Relaxed point defects in AlIn4As5 (R3m)

Each is one defect in a periodic cell, named by the atoms that it adds and removes. Nearby atoms may have rearranged, and its site needn't be the most stable one. Unless it was free, the lattice is the bulk crystal's, which may come from another functional.

One interstitial As atom (Al7As36In28, charge -2, atomic moments summing to 0.5 μB), loosely relaxed in r2SCAN+rVV10:
71
Lattice="-8.4787 -7.3428 0 2.1197 -11.0141 0 0 -2.4476 17.3374" pbc="T T T"
Al -5.977 -11.09 0.029
As -6.365 -18.382 2.438
As -4.301 -14.734 2.439
As -2.086 -11.027 2.421
As -4.242 -7.345 2.422
As -0.03 -7.273 2.439
As -2.143 -3.66 2.434
As -6.281 -11.031 2.47
In -6.414 -15.931 3.342
In -6.347 -8.573 3.342
In -2.109 -8.576 3.319
In -4.254 -4.898 3.325
In 0.017 -4.849 3.341
In -4.181 -12.283 3.355
In 0.012 -12.25 3.369
As -6.39 -15.908 5.978
As -4.218 -12.252 5.991
As 0.001 -12.237 6.007
As -6.36 -8.564 5.982
As -2.122 -8.558 5.963
As -4.25 -4.891 5.965
As -0.002 -4.862 5.978
In -4.246 -17.129 6.885
In -6.357 -13.459 6.886
In -2.102 -13.477 6.928
In -4.227 -9.797 6.89
In -0.011 -9.793 6.919
In -2.113 -6.112 6.886
In 0.011 -2.437 6.935
As -4.255 -17.116 9.513
As -6.376 -13.454 9.516
As -2.118 -13.465 9.543
As -4.242 -9.785 9.52
As -0.01 -9.782 9.541
As -2.132 -6.079 9.514
As -0.023 -2.447 9.552
In -4.237 -7.33 10.429
In -6.352 -18.357 10.462
In -4.246 -14.674 10.455
In -6.358 -11.01 10.454
In -2.12 -11.018 10.463
In -0.02 -7.329 10.452
In -2.129 -3.662 10.562
As -4.262 -7.315 13.049
As -6.365 -18.349 13.077
As -4.242 -14.675 13.071
As -6.366 -11.024 13.071
As -2.102 -11.011 13.079
As -0.019 -7.321 13.073
As 0.013 -14.686 13.19
In -6.365 -15.9 14.002
In -4.222 -12.231 13.999
In -6.355 -8.578 13.983
In -2.142 -8.555 13.978
In -2.154 -15.924 14.122
In 0.018 -12.195 14.143
In 0.068 -4.928 14.171
As 0.147 -14.793 16.38
As -6.427 -15.88 16.648
As -3.999 -12.239 16.635
As -6.462 -8.733 16.623
As -2.298 -8.375 16.618
As -2.576 -16.055 16.715
As 0.05 -11.786 16.739
As 0.409 -5.148 16.769
Al -4.532 -17.337 17.314
Al -1.859 -13.511 17.294
Al -4.269 -9.801 17.303
Al -0.162 -9.448 17.318
Al -2.351 -5.966 17.322
Al -0.058 -2.616 17.313

One interstitial Al atom (Al8As35In28, charge +3), relaxed in r2SCAN+rVV10:
71
Lattice="-8.4787 -7.3428 0 2.1197 -11.0141 0 0 -2.4476 17.3374" pbc="T T T"
Al -6.359 -6.115 1.756
As -6.311 -18.319 2.445
As -4.255 -14.737 2.443
As -6.352 -11.1 2.418
As -2.118 -11.021 2.424
As -4.274 -7.307 2.45
As -0.088 -7.303 2.42
As -2.049 -3.617 2.42
In 0.004 -4.895 3.44
In -6.517 -15.817 3.496
In -0.065 -12.258 3.479
In -4.214 -12.161 3.477
In -6.344 -8.74 3.489
In -2.059 -8.636 3.47
In -4.086 -4.803 3.492
As -0.005 -4.892 6.031
As -6.374 -15.904 6.067
As -4.241 -12.267 6.056
As 0.024 -12.213 6.058
As -6.362 -8.573 6.062
As -2.157 -8.558 6.05
As -4.241 -4.884 6.064
In -4.238 -17.137 6.943
In -6.374 -13.461 6.972
In -2.088 -13.453 6.963
In -4.244 -9.821 6.968
In -0.02 -9.771 6.97
In -2.106 -6.113 6.958
In 0.01 -2.467 6.973
As -4.246 -17.134 9.553
As -6.366 -13.467 9.573
As -2.117 -13.461 9.566
As -4.246 -9.797 9.574
As -0.015 -9.78 9.571
As -2.12 -6.116 9.562
As -0.002 -2.446 9.578
In -6.363 -18.353 10.446
In -4.231 -14.691 10.445
In -4.233 -7.345 10.437
In -6.356 -11.028 10.46
In -2.116 -11.024 10.457
In 0 -7.342 10.47
In -2.113 -3.678 10.459
As -6.393 -18.33 13.082
As -4.242 -14.676 13.07
As -0.006 -14.69 13.08
As -6.359 -11.054 13.094
As -2.111 -11.014 13.077
As -4.205 -7.321 13.073
As -0.006 -7.337 13.089
In -6.35 -8.569 13.748
In -6.347 -15.888 13.971
In -2.125 -15.896 13.971
In 0 -12.26 13.971
In -4.203 -12.243 13.974
In -2.099 -8.586 13.972
In -0.015 -4.902 13.98
As -6.378 -15.894 16.626
As -2.105 -15.896 16.626
As -4.234 -12.255 16.629
As -0.018 -12.226 16.628
As -6.358 -8.56 16.612
As -2.103 -8.552 16.625
As 0.001 -4.909 16.633
Al -4.237 -17.038 17.276
Al -6.346 -13.46 17.306
Al -2.11 -13.464 17.304
Al 2.047 -13.504 17.278
Al -4.148 -9.836 17.279
Al 0.004 -9.792 17.306
Al -2.115 -6.116 17.306

One interstitial In atom (Al7As35In29, charge +3), relaxed in r2SCAN+rVV10:
71
Lattice="-8.4787 -7.3428 0 2.1197 -11.0141 0 0 -2.4476 17.3374" pbc="T T T"
In -6.354 -6.117 1.804
As -6.368 -11.095 2.408
As -2.106 -11.012 2.43
As -0.078 -7.286 2.409
As -2.055 -3.632 2.407
As -4.252 -14.598 2.464
As 2.043 -11.032 2.467
As -4.16 -7.394 2.47
In 0 -4.889 3.439
In -6.518 -15.799 3.489
In -0.128 -12.317 3.524
In -4.219 -12.07 3.512
In -6.352 -8.748 3.485
In -1.973 -8.66 3.517
In -4.076 -4.821 3.489
As 0 -4.89 6.026
As -6.373 -15.91 6.061
As -4.24 -12.251 6.078
As 0.013 -12.222 6.09
As -6.36 -8.572 6.06
As -2.143 -8.561 6.082
As -4.241 -4.885 6.061
In -4.237 -17.137 6.94
In -6.374 -13.468 6.961
In -2.098 -13.462 6.982
In -4.245 -9.81 6.987
In -0.011 -9.774 6.989
In -2.102 -6.105 6.955
In 0.016 -2.469 6.974
As -4.245 -17.138 9.548
As -6.364 -13.475 9.562
As -2.123 -13.47 9.58
As -4.246 -9.79 9.588
As -0.014 -9.785 9.584
As -2.113 -6.111 9.557
As 0.003 -2.449 9.578
In -6.36 -18.357 10.443
In -4.237 -14.701 10.449
In -4.225 -7.335 10.435
In -6.354 -11.04 10.452
In -2.119 -11.029 10.457
In 0.002 -7.342 10.467
In -2.11 -3.677 10.46
As -6.398 -18.329 13.073
As -4.246 -14.679 13.069
As -0.007 -14.689 13.078
As -6.36 -11.062 13.082
As -2.114 -11.015 13.074
As -4.202 -7.315 13.066
As -0.009 -7.336 13.083
In -6.351 -8.572 13.703
In -6.352 -15.889 13.965
In -2.127 -15.893 13.969
In -0.003 -12.26 13.965
In -4.205 -12.246 13.969
In -2.101 -8.587 13.963
In -0.017 -4.903 13.975
As -6.359 -8.557 16.53
As -6.385 -15.889 16.614
As -2.099 -15.886 16.621
As -4.233 -12.264 16.621
As -0.027 -12.218 16.618
As -2.099 -8.549 16.613
As -0.001 -4.913 16.624
Al -4.238 -17.014 17.268
Al -6.349 -13.46 17.295
Al -2.108 -13.46 17.305
Al 2.022 -13.513 17.27
Al -4.128 -9.849 17.272
Al 0.003 -9.788 17.295
Al -2.116 -6.115 17.292

In in place of one As atom (Al7As34In29, charge -2), loosely relaxed in r2SCAN+rVV10:
70
Lattice="-8.4787 -7.3428 0 2.1197 -11.0141 0 0 -2.4476 17.3374" pbc="T T T"
Al -4.208 -14.666 -0.001
Al -6.36 -11.025 0.04
Al -2.11 -11.008 0.032
Al -4.246 -7.344 0.035
Al -0.017 -7.329 0.003
Al -2.116 -3.675 0.032
Al -0.001 -0.029 0.001
As -6.369 -18.373 2.411
As -4.229 -14.667 2.409
As -0.012 -7.329 2.412
As -6.361 -11.016 2.474
As -2.118 -11 2.466
As -4.25 -7.342 2.469
As -2.123 -3.672 2.471
In -6.352 -15.913 3.344
In -4.226 -12.247 3.402
In 0.011 -12.235 3.4
In -6.375 -8.562 3.401
In -2.102 -8.55 3.401
In -4.254 -4.89 3.396
In 0.005 -4.91 3.41
In -6.37 -15.89 6.009
As -0.122 -12.266 6.016
As -4.188 -12.179 6.019
As -6.349 -8.607 6.017
As -2.134 -8.538 6.02
As -4.206 -5.006 6.014
As 0.052 -4.796 6.026
In -4.241 -17.179 6.95
In -2.168 -13.586 6.881
In -6.303 -13.411 6.926
In -4.214 -9.765 6.913
In -0.021 -9.824 6.932
In -2.014 -6.096 6.877
In -0.056 -2.365 6.872
As -2.141 -13.481 9.53
As -2.103 -6.121 9.527
As -0.005 -2.424 9.525
As -4.199 -17.17 9.599
As -6.352 -13.404 9.583
As -4.241 -9.788 9.557
As -0.06 -9.825 9.587
In -4.252 -14.708 10.447
In 0.03 -7.359 10.42
In -2.109 -3.672 10.418
In -6.365 -18.343 10.452
In -2.144 -11.053 10.491
In -6.365 -10.986 10.488
In -4.195 -7.355 10.487
As -6.365 -18.351 13.092
As -4.24 -14.681 13.087
As 0.01 -14.674 13.055
As -6.369 -10.989 13.118
As -2.149 -11.029 13.121
As -0.004 -7.351 13.062
As -4.227 -7.335 13.112
In -6.354 -15.906 14.004
In -2.095 -15.894 13.991
In -4.256 -12.251 14.035
In 0.003 -12.242 14.005
In -2.108 -8.573 14.009
In -6.353 -8.55 14.026
In -0.001 -4.915 13.989
As -6.361 -15.907 16.646
As -2.098 -15.889 16.63
As -0.003 -12.233 16.646
As -2.142 -8.562 16.643
As -0.005 -4.916 16.63
As -4.252 -12.242 16.675
As -6.367 -8.558 16.663

In in place of one As atom (Al7As34In29, charge -1, atomic moments summing to 0.6 μB), loosely relaxed in r2SCAN+rVV10:
70
Lattice="-8.4787 -7.3428 0 2.1197 -11.0141 0 0 -2.4476 17.3374" pbc="T T T"
Al -6.36 -11.023 0.025
Al -2.115 -11.016 0.024
Al -4.248 -7.344 0.028
Al -2.114 -3.671 0.029
As -6.364 -18.381 2.389
As -4.225 -14.683 2.391
As -0.027 -7.334 2.396
As -6.364 -11.01 2.468
As -2.131 -11.021 2.469
As -4.249 -7.343 2.467
As -2.115 -3.665 2.475
In -6.363 -15.919 3.269
In -4.248 -12.269 3.376
In 0.016 -12.225 3.385
In -6.373 -8.558 3.392
In -2.109 -8.569 3.376
In -4.243 -4.891 3.378
In 0.013 -4.92 3.385
In -6.34 -15.923 5.941
As -4.266 -12.309 6.009
As -0.032 -12.146 6.014
As -6.351 -8.555 6.016
As -2.218 -8.579 6.001
As -4.162 -4.909 6.002
As 0.023 -4.833 6.014
In -2.098 -13.48 6.885
In -4.294 -9.863 6.904
In -2.059 -6.13 6.884
In -0.03 -2.373 6.886
In -4.168 -17.103 6.967
In -0.092 -9.693 7.007
In -6.411 -13.432 7.057
As -2.12 -13.477 9.526
As -4.235 -9.804 9.542
As -2.093 -6.126 9.526
As 0.003 -2.434 9.526
As -4.18 -17.171 9.6
As -0.041 -9.815 9.626
As -6.348 -13.429 9.663
In -2.101 -3.678 10.425
In -6.34 -18.353 10.457
In -4.212 -14.721 10.469
In -2.145 -11.06 10.498
In -6.356 -10.971 10.502
In -4.178 -7.368 10.48
In 0.011 -7.359 10.484
As -6.363 -18.352 13.089
As -4.228 -14.681 13.098
As 0.01 -14.676 13.054
As -6.364 -10.993 13.121
As -2.142 -11.021 13.118
As -4.226 -7.339 13.099
As -0.007 -7.349 13.104
In -6.345 -15.908 14.006
In -2.088 -15.903 13.993
In -4.247 -12.248 14.033
In 0.003 -12.244 13.999
In -2.118 -8.572 14.019
In -6.349 -8.549 14.017
In 0 -4.904 13.994
As -6.363 -15.908 16.646
As -2.099 -15.896 16.63
As -0.009 -12.237 16.641
As -2.147 -8.559 16.649
As -0.005 -4.914 16.629
As -4.25 -12.241 16.672
As -6.366 -8.562 16.651
Al -4.211 -17.122 17.316
Al -0.022 -9.78 17.318
Al 0 -2.473 17.313
